Relaxed structures from a DFT study of interstitial H near the interface of amorphous Al2O3 on amorphous In3GaZn2O8

They can include metastable forms and reference structures, such as a clean host or a free molecule. Learned potentials proposed many of the starting structures, and made any amorphous part.

A periodic cell (Al52Ga10HIn30O158Zn20, charge -1), relaxed in r2SCAN:
271
Lattice="11 0 0 0 11 0 0 0 26.1985" pbc="T T T"
O 0.326 10.081 0.169
In 8.183 3.591 0.309
O 7.618 9.593 0.256
In 2.569 3.77 0.647
O 5.56 7.293 0.636
Zn 3.505 0.362 0.717
Zn 7.808 0.543 1.046
O 9.308 5.089 1.047
Ga 5.738 5.38 1.018
O 5.974 3.204 1.077
In 3.471 7.509 1.097
O 1.309 7.766 1.139
In 9.434 9.022 1.073
O 3.866 5.272 1.385
In 0.134 6.01 1.429
O 9.032 2.133 1.609
Zn 10.967 2.374 1.619
H 5.701 10.544 1.664
O 3.33 9.716 1.761
O 3.292 2.03 1.895
Zn 1.349 9.729 1.942
O 6.148 0.221 2.189
O 1.011 3.902 2.245
O 9.443 7.441 2.405
O 8.899 10.514 2.547
O 0.861 0.763 2.567
In 5.314 2.167 2.729
O 6.534 5.652 2.719
Zn 8.47 5.671 2.715
O 3.839 7.251 3.178
Zn 4.132 5.208 3.416
Ga 2.359 1.508 3.472
Zn 8.81 2.673 3.502
Ga 10.355 0.039 3.571
O 0.543 6.442 3.596
O 0.256 9.388 3.634
In 4.142 9.341 3.72
O 7.099 1.878 3.901
O 9.409 4.429 4.001
O 6.134 8.932 4.038
Ga 10.188 7.679 4.132
O 3.69 0.394 4.212
O 4.74 3.542 4.165
In 7.293 10.643 4.246
In 0.63 4.352 4.308
Zn 2.243 7.062 4.365
O 9.998 1.498 4.575
In 6.445 6.893 4.564
O 2.637 5.23 4.795
O 1.784 2.52 4.896
O 8.543 7.126 5.02
O 2.875 8.664 5.309
Zn 1.113 9.466 5.432
In 6.306 2.877 5.606
O 8.922 10.132 5.57
O 6.853 4.989 5.67
O 10.86 8.024 5.906
O 6.373 0.446 6.02
Zn 4.34 0.489 6.063
In 8.962 4.943 6.076
In 3.13 3.903 6.232
O 0.112 4.816 6.288
O 5.185 6.973 6.261
In 9.184 1.032 6.498
Zn 1.216 1.562 6.562
O 4.515 2.37 6.597
O 8.12 2.925 6.735
In 8.906 8.374 6.899
O 1.142 10.636 6.91
Zn 0.398 6.515 7.112
In 3.884 8.223 7.205
Zn 5.875 5.496 7.311
O 10.629 2.026 7.494
O 4.296 10.29 7.636
O 9.376 6.382 7.672
O 2.134 2.829 7.765
O 1.78 7.72 7.931
O 7.184 8.725 8.03
O 4.178 4.726 8.064
In 6.442 10.738 8.05
Ga 0.932 9.437 8.268
O 8.377 0.551 8.405
In 4.014 2.535 8.705
O 10.174 9.109 8.82
O 5.95 1.698 8.925
In 7.784 2.765 8.855
O 6.829 4.814 8.916
In 0.374 3.02 9.114
Zn 8.632 5.587 9.276
O 4.385 8.019 9.307
O 9.443 3.842 9.743
Zn 2.278 7.478 9.877
O 1.812 9.643 9.887
In 3.946 10.117 9.895
O 3.235 1.093 10.025
In 4.833 5.211 10.049
In 6.581 8.158 9.973
In 9.238 0.055 10.225
O 6.074 10.213 10.243
O 10.823 1.349 10.406
O 1.806 3.726 10.431
Ga 10.166 8.025 10.382
O 8.518 7.168 10.458
Zn 1.461 0.43 10.679
O 4.631 3.252 10.721
O 0.541 6.888 10.699
Zn 5.961 1.663 10.939
O 7.946 1.677 10.911
O 3.212 6.278 11.099
O 6.034 6.455 11.211
Ga 2.998 2.717 11.556
O 9.869 9.492 11.562
In 9.261 2.945 11.869
In 1.432 5.28 11.898
O 3.744 9.521 12.021
Zn 7.882 6.352 12.182
O 2.092 1.266 12.337
In 4.5 7.463 12.314
O 10.817 4.038 12.527
O 5.29 1.228 12.693
O 7.995 4.512 12.697
O 6.27 8.574 12.675
Zn 5.54 10.346 12.732
O 2.887 4.024 12.868
O 10.015 1.394 13.324
Ga 9.929 8.926 13.327
Ga 0.837 1.431 13.623
O 8.708 7.525 13.555
In 2.455 9.462 13.637
O 0.63 8.351 13.765
O 3.398 7.531 14.014
O 0.961 5.625 14.133
Ga 5.883 2 14.22
O 5.649 3.854 14.273
Al 7.457 4.172 14.327
Al 10.972 4.207 14.257
Zn 3.815 4.447 14.386
O 7.688 2.391 14.522
In 7.142 8.54 14.576
O 1.297 10.925 14.579
O 6.353 10.485 14.667
O 0.937 2.843 14.787
O 9.392 9.901 14.838
Al 0.764 7.087 14.997
In 9.164 1.066 15.234
O 9.512 4.432 15.27
O 7.282 5.649 15.402
O 3.089 9.403 15.719
Al 3.647 7.65 15.847
O 4.038 5.773 15.891
O 10.222 7.25 15.905
O 5.625 7.681 15.926
O 5.239 1.565 15.956
Al 8.95 6.004 16.021
Al 6.151 0.067 16.296
O 3.009 3.534 16.295
O 1.937 6.932 16.271
Al 9.765 8.955 16.331
Al 1.829 10.524 16.258
Al 5.747 5.856 16.4
Al 1.242 2.642 16.555
O 8.081 8.421 16.632
O 10.4 2.05 16.742
Al 2.374 5.212 16.684
O 7.837 0.382 16.802
O 2.083 1.134 16.872
O 0.29 9.73 16.929
Al 4.53 2.872 16.963
O 0.661 4.352 17.023
O 5.704 4.194 17.247
Al 9.764 3.647 17.272
O 5.499 9.851 17.389
Al 6.522 8.277 17.485
O 8.871 5.23 17.626
O 8.023 2.923 17.767
O 3.872 7.763 17.868
O 6.579 6.429 17.974
Al 7.239 4.476 18.125
O 2.589 10.264 18.225
Al 7.901 1.276 18.322
Al 4.085 9.419 18.336
O 2.547 5.325 18.444
O 4.18 2.047 18.46
Al 2.524 1.143 18.706
O 1.426 2.611 18.744
Al 0.829 9.65 18.662
Al 2.689 6.991 18.928
Al 1.076 4.412 19.043
O 6.45 0.662 19.148
O 10.191 3.542 19.117
O 1.31 8.035 19.154
O 6.805 8.585 19.239
O 10.13 9.139 19.247
O 9.302 0.933 19.35
O 0.028 5.809 19.418
O 0.776 0.26 19.507
Al 10.858 1.903 19.465
Al 7.183 6.854 19.691
O 7.457 4.778 19.877
Al 9.411 5.083 19.875
Al 10.636 7.484 19.889
Al 5.043 1.595 19.965
O 8.896 6.857 20.017
O 4.511 9.412 20.13
Al 9.443 10.4 20.233
Al 6.351 10.049 20.268
O 3.302 0.931 20.413
O 3.393 6.839 20.543
O 1.8 4.359 20.881
O 5.895 6.451 20.865
O 5.862 2.894 20.956
O 7.94 10.266 21.05
O 0.417 1.958 21.216
Al 6.097 4.696 21.314
Al 4.792 7.823 21.289
Al 0.938 0.247 21.408
O 5.535 0.42 21.366
O 2.04 9.858 21.508
Al 3.758 10.522 21.474
O 9.807 4.683 21.575
Al 2.903 5.543 21.624
O 0.112 7.483 21.603
O 10.394 10.461 21.689
O 6.136 8.84 21.961
Al 1.326 3.143 22.067
O 4.324 4.632 22.196
Al 6.466 1.738 22.279
Al 1.668 8.197 22.364
Al 0.063 5.799 22.48
O 8.128 2.351 22.636
O 3.591 8.326 22.577
Al 7.522 9.63 22.64
O 7.137 4.921 22.826
O 1.84 6.344 22.784
Al 8.784 4.169 22.934
O 2.723 2.471 22.993
O 0.581 4.082 23.317
O 3.94 10.95 23.276
O 0.978 0.464 23.382
O 8.962 8.959 23.428
Al 10.434 10.053 23.383
O 6.997 0.143 23.535
Al 4.11 3.456 23.507
O 5.548 2.428 23.67
O 9.74 5.935 23.703
O 0.716 8.852 23.831
Al 2.61 0.906 23.851
O 4.95 6.481 24.075
Al 8.488 1.538 24.193
Al 6.521 5.866 24.223
Al 4.119 7.966 24.208
Al 5.38 10.851 24.344
Al 9.21 7.438 24.369
O 9.785 0.364 24.519
O 9.291 3.417 24.556
O 7.512 7.237 24.816
O 5.369 9.151 24.803
Al 0.025 3.866 24.959
Al 0.461 0.633 25.331
O 3.982 3.431 25.285
O 2.787 8.107 25.337
O 2.259 0.684 25.521
O 7.421 1.818 25.59
Al 5.6 2.501 25.592
O 6.616 4.79 25.612
Al 0.987 8.435 25.593
O 5.033 0.794 25.776
O 10.252 7.75 25.751
O 0.329 2.337 25.861
O 1.009 4.957 25.949
Al 6.555 8.345 25.851

A periodic cell (Al52Ga10HIn30O158Zn20, charge -1), relaxed in r2SCAN:
271
Lattice="11 0 0 0 11 0 0 0 26.1985" pbc="T T T"
O 7.722 9.658 0.157
O 0.334 10.072 0.168
In 8.295 3.5 0.276
Zn 3.581 0.288 0.733
In 2.532 3.682 0.661
O 5.611 7.68 0.889
O 9.291 5.083 1.024
O 5.905 3.005 1.143
Ga 5.678 4.868 1.133
In 3.409 7.471 1.113
O 1.274 7.729 1.136
In 9.472 9.062 1.087
Zn 7.545 0.439 1.155
O 3.86 5.24 1.351
In 0.121 5.974 1.423
O 9.008 2.083 1.63
Zn 10.945 2.273 1.653
H 6.025 7.233 1.668
O 3.228 9.674 1.754
O 3.228 1.983 1.889
Zn 1.295 9.77 1.977
O 0.968 3.858 2.249
O 5.993 0.057 2.361
O 9.433 7.44 2.389
O 6.506 5.806 2.546
O 0.795 0.714 2.64
O 8.866 10.494 2.564
Zn 8.45 5.693 2.677
In 5.245 1.939 2.84
O 3.872 7.231 3.154
Zn 4.087 5.212 3.44
Ga 2.292 1.504 3.475
Zn 8.82 2.698 3.49
O 0.562 6.439 3.587
O 0.219 9.354 3.637
In 4.258 9.424 3.575
Ga 10.241 10.973 3.721
O 7.135 1.93 3.952
O 9.383 4.476 3.988
O 4.791 3.559 4.066
Ga 10.196 7.665 4.113
O 3.686 0.443 4.197
O 6.137 8.874 4.179
In 7.225 10.662 4.182
In 0.617 4.356 4.301
Zn 2.276 7.096 4.344
O 10.029 1.562 4.588
In 6.431 6.881 4.651
O 2.626 5.248 4.814
O 1.778 2.542 4.904
O 8.551 7.131 5.022
O 2.94 8.723 5.214
Zn 1.16 9.448 5.402
O 8.974 10.202 5.447
In 6.284 2.925 5.588
O 6.843 5.018 5.675
O 10.869 8.031 5.897
O 6.365 0.448 6.011
Zn 4.329 0.513 6.054
In 8.964 4.965 6.073
In 3.064 3.937 6.286
O 0.118 4.811 6.29
O 5.098 6.904 6.288
In 9.123 1.092 6.463
Zn 1.169 1.562 6.54
O 4.492 2.412 6.566
O 8.091 2.977 6.749
In 8.928 8.406 6.858
O 1.158 10.632 6.874
Zn 0.395 6.522 7.105
In 3.866 8.264 7.156
Zn 5.844 5.479 7.346
O 10.598 2.002 7.509
O 4.278 10.316 7.626
O 9.378 6.398 7.664
O 2.109 2.796 7.777
O 1.781 7.738 7.9
O 7.18 8.724 7.953
In 6.427 10.74 8.03
O 4.148 4.702 8.104
Ga 0.93 9.453 8.246
O 8.359 0.552 8.375
In 4.003 2.52 8.7
O 10.168 9.127 8.803
O 5.936 1.695 8.919
In 7.768 2.771 8.861
O 6.818 4.82 8.929
In 0.357 3.008 9.117
Zn 8.636 5.59 9.263
O 4.371 8.028 9.27
O 9.433 3.845 9.743
Zn 2.283 7.48 9.847
In 6.568 8.135 9.896
O 1.806 9.646 9.869
In 3.945 10.114 9.889
O 3.231 1.089 10.034
In 4.819 5.198 10.076
In 9.231 0.051 10.193
O 6.081 10.186 10.21
O 10.813 1.345 10.414
O 1.797 3.723 10.428
O 8.51 7.178 10.437
Ga 10.163 8.032 10.364
Zn 1.453 0.423 10.678
O 4.626 3.239 10.732
O 0.539 6.889 10.668
Zn 5.952 1.66 10.937
O 7.938 1.675 10.896
O 3.204 6.289 11.096
O 6.026 6.474 11.196
O 9.874 9.494 11.55
Ga 2.985 2.713 11.554
In 9.248 2.946 11.864
In 1.422 5.285 11.884
O 3.738 9.526 12.019
Zn 7.869 6.368 12.168
O 2.082 1.263 12.338
In 4.496 7.474 12.309
O 10.807 4.043 12.518
O 5.294 1.219 12.696
O 7.983 4.523 12.69
O 6.255 8.57 12.707
Zn 5.539 10.341 12.749
O 2.878 4.03 12.861
O 10.003 1.398 13.324
Ga 9.924 8.928 13.316
O 8.706 7.527 13.547
Ga 0.825 1.428 13.618
In 2.449 9.463 13.636
O 0.624 8.352 13.766
O 3.393 7.535 14.016
O 0.956 5.624 14.131
Ga 5.881 2.001 14.22
Al 10.964 4.208 14.247
O 5.642 3.856 14.275
Al 7.453 4.179 14.323
Zn 3.811 4.457 14.374
O 7.683 2.398 14.523
In 7.146 8.539 14.587
O 1.288 10.926 14.58
O 6.361 10.489 14.678
O 0.928 2.844 14.78
O 9.389 9.899 14.837
Al 0.757 7.085 14.995
In 9.154 1.065 15.231
O 9.508 4.434 15.265
O 7.28 5.651 15.407
O 3.08 9.402 15.727
Al 3.641 7.649 15.846
O 4.035 5.771 15.891
O 10.215 7.248 15.907
O 5.621 7.68 15.938
O 5.237 1.567 15.957
Al 8.951 5.994 16.025
Al 6.151 0.071 16.304
O 3 3.531 16.29
O 1.93 6.927 16.273
Al 9.761 8.954 16.33
Al 1.817 10.524 16.256
Al 5.744 5.855 16.404
Al 1.23 2.637 16.544
O 8.077 8.429 16.643
O 10.392 2.048 16.739
Al 2.368 5.206 16.681
O 7.838 0.385 16.81
O 2.073 1.133 16.873
O 0.284 9.73 16.935
Al 4.527 2.878 16.954
O 0.654 4.342 17.035
Al 9.762 3.64 17.288
O 5.703 4.195 17.252
O 5.497 9.855 17.399
Al 6.517 8.275 17.492
O 8.872 5.226 17.633
O 8.02 2.926 17.786
O 3.865 7.763 17.87
O 6.578 6.424 17.984
Al 7.235 4.481 18.137
O 2.582 10.269 18.235
Al 7.909 1.276 18.329
Al 4.075 9.42 18.33
O 2.543 5.316 18.44
O 4.178 2.052 18.452
Al 2.525 1.145 18.702
Al 0.823 9.645 18.668
O 1.42 2.596 18.761
Al 2.681 6.982 18.921
O 10.19 3.533 19.134
Al 1.081 4.399 19.051
O 6.45 0.671 19.152
O 1.306 8.028 19.157
O 6.792 8.578 19.248
O 10.127 9.127 19.251
O 9.302 0.931 19.366
O 0.035 5.794 19.45
O 0.764 0.238 19.541
Al 10.862 1.893 19.494
Al 7.184 6.847 19.7
O 7.453 4.784 19.895
Al 9.411 5.073 19.894
Al 10.636 7.476 19.899
Al 5.043 1.612 19.955
O 8.898 6.851 20.024
O 4.503 9.419 20.131
Al 9.46 10.394 20.24
Al 6.353 10.057 20.26
O 3.307 0.945 20.406
O 3.393 6.826 20.531
O 1.831 4.331 20.881
O 5.901 6.459 20.892
O 5.842 2.921 20.96
O 7.947 10.246 21.041
O 0.422 1.941 21.24
Al 4.78 7.829 21.269
O 5.543 0.436 21.363
Al 6.096 4.715 21.354
Al 0.937 0.225 21.45
O 2.065 9.839 21.527
Al 3.761 10.549 21.454
O 9.786 4.671 21.595
Al 2.901 5.54 21.629
O 0.106 7.481 21.616
O 10.393 10.428 21.713
O 6.114 8.851 21.959
Al 1.348 3.126 22.075
Al 6.452 1.765 22.262
O 4.334 4.674 22.258
Al 1.673 8.174 22.376
Al 0.047 5.788 22.494
O 3.603 8.223 22.606
Al 7.525 9.597 22.619
O 8.114 2.33 22.66
O 1.823 6.323 22.784
O 7.116 4.914 22.898
O 2.746 2.465 23.01
Al 8.777 4.15 22.966
O 0.593 4.071 23.313
O 3.946 10.917 23.256
O 1.011 0.461 23.389
O 8.932 8.895 23.431
Al 10.409 9.983 23.396
O 7.022 0.105 23.538
Al 4.115 3.461 23.543
O 5.541 2.408 23.666
O 9.727 5.918 23.719
O 0.727 8.835 23.843
Al 2.642 0.895 23.87
Al 8.426 1.406 24.179
Al 4.117 7.914 24.242
Al 5.384 10.803 24.308
Al 6.51 5.798 24.355
O 4.931 6.418 24.361
Al 9.184 7.397 24.414
O 9.797 0.318 24.496
O 9.321 3.407 24.559
O 5.389 9.106 24.771
O 7.5 7.181 24.931
Al 0.051 3.829 24.954
Al 0.484 0.608 25.311
O 4.003 3.389 25.32
O 2.791 8.102 25.365
O 2.289 0.658 25.537
O 7.412 1.783 25.589
Al 5.616 2.425 25.586
Al 0.98 8.423 25.612
O 5.048 0.732 25.739
O 6.613 4.652 25.693
O 10.246 7.753 25.756
Al 6.611 8.44 25.85
O 0.34 2.303 25.875
O 1.024 4.92 25.951

A periodic cell (Al52Ga10HIn30O158Zn20, charge +1), relaxed in r2SCAN:
271
Lattice="11 0 0 0 11 0 0 0 26.1985" pbc="T T T"
In 8.317 3.655 0.181
O 0.405 10.141 0.196
O 7.417 9.241 0.507
In 2.524 3.669 0.594
O 5.494 7.038 0.62
Zn 3.598 0.329 0.732
O 9.304 5.228 0.99
Ga 5.679 5.161 1.079
In 3.441 7.395 1.104
O 5.933 3.155 1.152
O 1.306 7.769 1.181
In 9.479 9.1 1.152
H 6.874 9.706 1.188
Zn 7.708 0.932 1.356
O 3.794 5.154 1.445
In 0.174 5.998 1.487
Zn 10.981 2.409 1.601
O 9.04 2.351 1.681
O 3.3 9.688 1.74
O 3.276 2.017 1.903
Zn 1.357 9.789 1.954
O 6.169 0.142 2.279
O 0.982 3.939 2.295
O 8.937 10.647 2.448
O 9.403 7.508 2.473
O 0.84 0.815 2.595
Zn 8.442 5.737 2.659
In 5.292 2.036 2.784
O 6.525 5.602 2.754
O 3.894 7.226 3.172
Zn 4.066 5.122 3.421
Ga 2.347 1.55 3.472
Ga 10.335 0.096 3.601
Zn 8.818 2.817 3.573
O 0.558 6.494 3.64
O 0.227 9.442 3.626
In 4.213 9.376 3.607
O 7.148 1.967 3.941
O 9.419 4.562 4.017
O 6.137 8.909 4.12
O 3.692 0.417 4.187
O 4.699 3.477 4.184
Ga 10.168 7.7 4.162
In 7.225 10.692 4.195
In 0.626 4.391 4.345
Zn 2.294 7.089 4.334
O 10.009 1.578 4.582
In 6.404 6.867 4.559
O 2.635 5.254 4.837
O 1.781 2.542 4.91
O 8.506 7.155 5.066
O 2.913 8.718 5.231
Zn 1.14 9.473 5.389
O 8.905 10.198 5.468
In 6.286 2.904 5.618
O 6.828 5.005 5.684
O 10.832 8.086 5.915
Zn 4.317 0.506 6.039
O 6.353 0.476 5.997
In 8.937 5.014 6.086
In 3.128 3.892 6.237
O 5.131 6.945 6.249
O 0.091 4.843 6.317
In 9.148 1.079 6.464
Zn 1.187 1.576 6.557
O 4.509 2.372 6.62
O 8.108 2.967 6.738
In 8.879 8.425 6.87
O 1.169 10.649 6.862
Zn 0.376 6.558 7.109
In 3.88 8.261 7.148
Zn 5.844 5.505 7.323
O 10.608 2.007 7.506
O 4.282 10.308 7.596
O 9.366 6.432 7.677
O 2.118 2.829 7.757
O 1.784 7.759 7.87
O 7.157 8.743 7.98
In 6.416 10.762 8.022
O 4.162 4.724 8.075
Ga 0.932 9.47 8.229
O 8.362 0.537 8.355
In 3.993 2.541 8.719
In 7.772 2.78 8.849
O 10.17 9.151 8.779
O 5.947 1.716 8.913
O 6.821 4.833 8.907
In 0.371 3.024 9.114
O 4.372 8.041 9.246
Zn 8.633 5.597 9.272
O 9.434 3.848 9.703
Zn 2.279 7.504 9.827
O 1.807 9.647 9.849
In 6.566 8.171 9.934
In 3.946 10.108 9.886
O 3.251 1.07 10.004
In 4.821 5.201 10.061
In 9.267 0.069 10.158
O 6.072 10.215 10.181
Ga 10.156 8.049 10.34
O 10.852 1.337 10.369
O 1.842 3.741 10.388
O 8.499 7.206 10.411
O 0.524 6.894 10.599
Zn 1.49 0.436 10.676
O 4.63 3.245 10.721
Zn 5.96 1.628 10.925
O 7.955 1.66 10.855
O 3.204 6.312 11.058
O 6.014 6.493 11.157
O 9.856 9.517 11.507
Ga 2.997 2.754 11.577
In 1.427 5.31 11.843
In 9.224 2.937 11.86
O 3.726 9.535 12.009
Zn 7.874 6.378 12.146
O 2.095 1.297 12.326
In 4.487 7.478 12.305
O 10.844 3.995 12.408
O 7.938 4.518 12.577
O 5.299 1.235 12.682
O 6.248 8.582 12.658
O 2.898 4.088 12.85
Zn 5.508 10.351 12.801
O 10.001 1.392 13.291
Ga 9.914 8.97 13.291
O 8.697 7.567 13.485
Ga 0.819 1.44 13.602
In 2.447 9.474 13.646
O 0.617 8.382 13.719
O 0.9 5.665 14.008
O 3.394 7.536 14.006
Al 10.944 4.225 14.134
Ga 5.878 2.062 14.195
O 5.673 3.906 14.237
Al 7.524 4.217 14.271
Zn 3.842 4.503 14.365
O 7.691 2.413 14.455
In 7.126 8.506 14.572
O 1.297 10.953 14.578
O 0.907 2.884 14.736
O 6.338 10.452 14.666
O 9.397 9.924 14.814
Al 0.741 7.093 14.937
O 9.424 4.505 14.989
In 9.128 1.078 15.211
O 7.267 5.711 15.341
O 3.048 9.395 15.721
O 10.197 7.254 15.848
O 5.229 1.578 15.916
O 4.038 5.774 15.902
Al 8.963 5.965 15.936
Al 3.629 7.645 15.852
O 5.609 7.69 15.937
O 1.907 6.892 16.217
Al 6.128 0.069 16.279
O 2.986 3.53 16.282
Al 9.753 8.958 16.3
Al 1.798 10.529 16.27
Al 5.76 5.86 16.384
Al 1.204 2.648 16.492
O 8.067 8.473 16.62
O 10.367 2.067 16.701
Al 2.363 5.2 16.687
O 7.808 0.402 16.793
O 2.027 1.147 16.887
Al 4.524 2.877 16.942
O 0.264 9.725 16.948
O 0.625 4.315 17.063
O 5.724 4.187 17.22
Al 9.762 3.579 17.426
O 5.481 9.863 17.395
O 8.875 5.16 17.515
Al 6.523 8.291 17.482
O 8.023 2.886 17.849
O 3.843 7.771 17.857
O 6.61 6.42 17.964
Al 7.255 4.465 18.11
O 2.568 10.268 18.229
Al 4.071 9.424 18.346
Al 7.899 1.226 18.35
O 4.185 2.032 18.437
O 2.534 5.319 18.441
Al 2.52 1.142 18.71
Al 0.812 9.633 18.684
O 1.409 2.582 18.832
Al 2.694 6.98 18.933
Al 1.099 4.386 19.08
O 6.454 0.612 19.191
O 10.167 3.507 19.227
O 1.308 8.01 19.168
O 6.814 8.574 19.242
O 10.136 9.108 19.306
O 9.303 0.899 19.389
O 0.026 5.758 19.496
O 0.761 0.22 19.584
Al 10.867 1.866 19.557
Al 7.202 6.845 19.678
Al 5.041 1.555 19.94
O 7.488 4.757 19.874
Al 10.652 7.456 19.928
Al 9.418 5.061 20.006
O 8.906 6.831 20.057
O 4.518 9.394 20.145
Al 6.365 10.018 20.296
Al 9.46 10.372 20.289
O 3.342 0.894 20.401
O 3.43 6.809 20.525
O 5.872 2.873 20.918
O 1.851 4.325 20.882
O 5.92 6.427 20.858
O 7.951 10.222 21.1
O 0.413 1.929 21.303
Al 6.1 4.677 21.275
Al 4.805 7.797 21.277
O 5.547 0.392 21.421
Al 0.924 0.214 21.482
Al 3.769 10.498 21.505
Al 2.949 5.518 21.611
O 0.142 7.446 21.642
O 2.05 9.853 21.568
O 9.771 4.694 21.726
O 10.385 10.429 21.774
O 6.145 8.789 21.971
Al 1.404 3.105 22.075
Al 6.409 1.75 22.239
O 4.363 4.604 22.199
Al 1.693 8.176 22.392
Al 0.167 5.779 22.549
O 3.617 8.302 22.576
O 8.114 2.136 22.696
Al 7.55 9.508 22.657
O 7.156 4.786 22.789
O 1.936 6.344 22.783
Al 8.71 3.868 22.865
O 2.794 2.396 22.965
O 0.729 4.086 23.31
O 3.948 10.887 23.335
O 0.989 0.442 23.477
Al 4.133 3.42 23.506
O 8.979 8.86 23.478
Al 10.451 9.986 23.459
O 5.588 2.407 23.672
O 7.028 10.944 23.686
Al 2.642 0.887 23.906
O 0.747 8.812 23.877
O 10.202 5.993 24.013
O 5.042 6.461 24.077
Al 8.309 1.176 24.231
Al 6.553 5.705 24.199
Al 4.096 7.88 24.201
Al 5.367 10.742 24.414
O 9.307 3.587 24.508
Al 9.3 7.379 24.462
O 9.773 0.271 24.599
O 7.588 7.045 24.836
Al 10.995 4.149 24.889
O 5.35 9.038 24.862
Al 0.474 0.724 25.345
O 4 3.426 25.277
O 2.789 8.031 25.36
O 2.289 0.832 25.595
Al 5.64 2.533 25.607
O 6.556 4.585 25.568
Al 1.006 8.452 25.642
O 7.473 1.803 25.66
O 5.079 0.797 25.771
O 0.281 2.46 25.842
Al 6.459 8.036 25.8
O 10.214 7.9 25.855
O 1.08 5.018 26.003
